Relaxed structures from a DFT study of these cases:
- I in place of one Zr atom 4.3 Å below the Si-terminated ZrSi2(021) surface; axes c < a < b
- I in place of one Zr atom 4.6 Å below the Si-terminated ZrSi2(021) surface; axes c < a < b

They can include metastable forms, forms that only their symmetry keeps from distorting, and reference structures, such as a clean host or a free molecule. Many lattices were held, and may come from another functional. Learned potentials proposed many of the starting structures, and made any amorphous part.

A slab (1 I, 32 Si and 15 Zr atoms), relaxed in rev-vdW-DF2 with the first 16 atoms held:
48
Lattice="8.4584 0 0 -1.6152 7.2137 0 0 0 25.7" pbc="T T F"
Si 7.926 1.775 5.5
Si 7.119 5.381 5.5
Si 4.59 1.028 5.852
Si 3.782 4.634 5.852
Zr 1.922 0.43 6.544
Zr 1.115 4.037 6.544
Zr 6.049 3.248 6.8
Zr 5.241 6.855 6.8
Si 3.381 2.651 7.493
Si 2.574 6.258 7.493
Si 0.045 1.904 7.844
Si -0.763 5.511 7.844
Si 6.331 1.417 8.789
Si 5.524 5.024 8.789
Si 2.995 0.67 9.141
Si 2.187 4.277 9.141
Zr 0.325 0.068 9.834
Zr -0.489 3.682 9.833
Zr 4.458 2.894 10.148
Zr 3.653 6.5 10.146
Si 1.788 2.296 10.774
Si 0.985 5.903 10.803
Si 6.913 1.55 11.145
Si 6.096 5.154 11.149
Si 4.755 1.056 12.12
Si 3.941 4.685 12.126
Si 1.398 0.308 12.43
Si 0.583 3.927 12.431
Zr 5.582 6.945 13.136
Zr 6.377 3.314 13.154
Zr 2.861 2.541 13.368
Zr 2.049 6.142 13.456
Si 0.25 1.953 14.128
Si -0.6 5.55 14.071
Si 5.253 1.167 14.466
Si 4.479 4.806 14.474
Si 2.996 0.814 15.437
Si 2.244 4.158 15.426
Si 6.634 7.102 15.744
Si 7.414 3.624 15.764
Zr 4.688 2.961 16.407
Zr 3.901 6.55 16.411
Zr 0.514 5.798 16.75
Si 7.126 1.591 17.021
Si 6.316 5.222 17.289
Si 3.324 0.887 17.724
Si 2.571 4.235 17.706
I -0.395 1.791 19.324

A slab (1 I, 32 Si and 15 Zr atoms), relaxed in rev-vdW-DF2 with the first 16 atoms held:
48
Lattice="8.4584 0 0 -1.6152 7.2137 0 0 0 25.7" pbc="T T F"
Si 7.926 1.775 5.5
Si 7.119 5.381 5.5
Si 4.59 1.028 5.852
Si 3.782 4.634 5.852
Zr 1.922 0.43 6.544
Zr 1.115 4.037 6.544
Zr 6.049 3.248 6.8
Zr 5.241 6.855 6.8
Si 3.381 2.651 7.493
Si 2.574 6.258 7.493
Si 0.045 1.904 7.844
Si -0.763 5.511 7.844
Si 6.331 1.417 8.789
Si 5.524 5.024 8.789
Si 2.995 0.67 9.141
Si 2.187 4.277 9.141
Zr 0.323 0.082 9.854
Zr -0.49 3.667 9.859
Zr 4.461 2.895 10.146
Zr 3.662 6.503 10.178
Si 1.819 2.306 10.671
Si 1.04 5.915 10.764
Si 6.031 5.151 11.144
Si 6.841 1.52 11.167
Si 4.664 1.127 12.189
Si 3.907 4.584 12.228
Si 1.319 0.046 12.416
Si 0.409 4.133 12.415
Zr 6.321 3.345 13.154
Zr 5.527 6.886 13.174
Zr 2.081 6.15 13.464
I 2 2.347 13.668
Si -0.62 5.545 14.203
Si 5.294 1.214 14.518
Si 7.973 1.773 14.604
Si 4.582 4.801 14.586
Si 3.303 0.686 15.595
Si 2.508 4.399 15.574
Si 7.379 3.648 16.019
Si 6.634 7.064 16.044
Zr 4.736 2.956 16.618
Zr 3.956 6.578 16.609
Zr 1.304 2.191 16.664
Zr 0.509 5.779 16.733
Si 7.142 1.597 17.459
Si 6.305 5.19 17.586
Si 3.434 0.767 17.913
Si 2.63 4.381 17.9

A slab (1 I, 32 Si and 15 Zr atoms), relaxed in rev-vdW-DF2 with the first 16 atoms held:
48
Lattice="8.4584 0 0 -1.6152 7.2137 0 0 0 25.7" pbc="T T F"
Si 7.926 1.775 5.5
Si 7.119 5.381 5.5
Si 4.59 1.028 5.852
Si 3.782 4.634 5.852
Zr 1.922 0.43 6.544
Zr 1.115 4.037 6.544
Zr 6.049 3.248 6.8
Zr 5.241 6.855 6.8
Si 3.381 2.651 7.493
Si 2.574 6.258 7.493
Si 0.045 1.904 7.844
Si -0.763 5.511 7.844
Si 6.331 1.417 8.789
Si 5.524 5.024 8.789
Si 2.995 0.67 9.141
Si 2.187 4.277 9.141
Zr 0.32 0.082 9.852
Zr -0.495 3.663 9.853
Zr 4.461 2.904 10.13
Zr 3.663 6.494 10.174
Si 1.825 2.301 10.697
Si 1.037 5.907 10.755
Si 6.829 1.518 11.187
Si 6.025 5.151 11.152
Si 4.543 1.121 12.092
Si 3.892 4.557 12.229
Si 1.349 0.084 12.412
Si 0.427 4.122 12.406
Zr 6.325 3.341 13.163
Zr 5.534 6.895 13.189
Zr 2.082 6.14 13.451
I 1.768 2.324 13.827
Si -0.591 5.55 14.184
Si 5.067 1.218 14.362
Si 4.577 4.8 14.551
Si 7.296 1.613 15.118
Si 3.241 0.678 15.613
Si 2.542 4.393 15.583
Si 7.443 3.75 16.04
Si 6.756 7.004 16.089
Zr 4.011 6.638 16.537
Zr 4.794 2.932 16.559
Zr 1.338 2.216 16.74
Zr 0.597 5.769 16.78
Si 7.188 1.602 17.608
Si 6.319 5.19 17.632
Si 3.526 0.788 17.92
Si 2.741 4.402 17.906

A slab (1 I, 32 Si and 15 Zr atoms), relaxed in rev-vdW-DF2 with the first 16 atoms held:
48
Lattice="8.4584 0 0 -1.6152 7.2137 0 0 0 25.7" pbc="T T F"
Si 7.926 1.775 5.5
Si 7.119 5.381 5.5
Si 4.59 1.028 5.852
Si 3.782 4.634 5.852
Zr 1.922 0.43 6.544
Zr 1.115 4.037 6.544
Zr 6.049 3.248 6.8
Zr 5.241 6.855 6.8
Si 3.381 2.651 7.493
Si 2.574 6.258 7.493
Si 0.045 1.904 7.844
Si -0.763 5.511 7.844
Si 6.331 1.417 8.789
Si 5.524 5.024 8.789
Si 2.995 0.67 9.141
Si 2.187 4.277 9.141
Zr 0.276 0.064 9.839
Zr -0.491 3.676 9.827
Zr 4.464 2.889 10.127
Zr 3.637 6.501 10.132
Si 1.797 2.282 10.766
Si 0.97 5.916 10.758
Si 6.863 1.614 11.192
Si 6.085 5.075 11.183
Si 4.743 1.086 12.129
Si 3.94 4.65 12.124
Si 0.657 3.935 12.305
Si 1.361 0.3 12.366
Zr 5.516 6.912 13.13
Zr 2.803 2.531 13.422
Zr 2.001 6.127 13.385
I 6.789 3.454 14.059
Si 0.324 1.703 14.195
Si -0.576 5.854 14.245
Si 5.177 1.134 14.459
Si 4.314 4.789 14.464
Si 3.068 0.675 15.444
Si 2.191 4.306 15.433
Si 6.529 7.152 15.912
Zr 4.644 2.938 16.448
Zr 3.808 6.534 16.488
Zr 1.247 2.154 16.774
Zr 0.422 5.814 16.816
Si 7.337 3.55 17.033
Si 6.992 1.343 17.584
Si 6.086 5.4 17.61
Si 3.411 0.789 17.785
Si 2.642 4.362 17.758
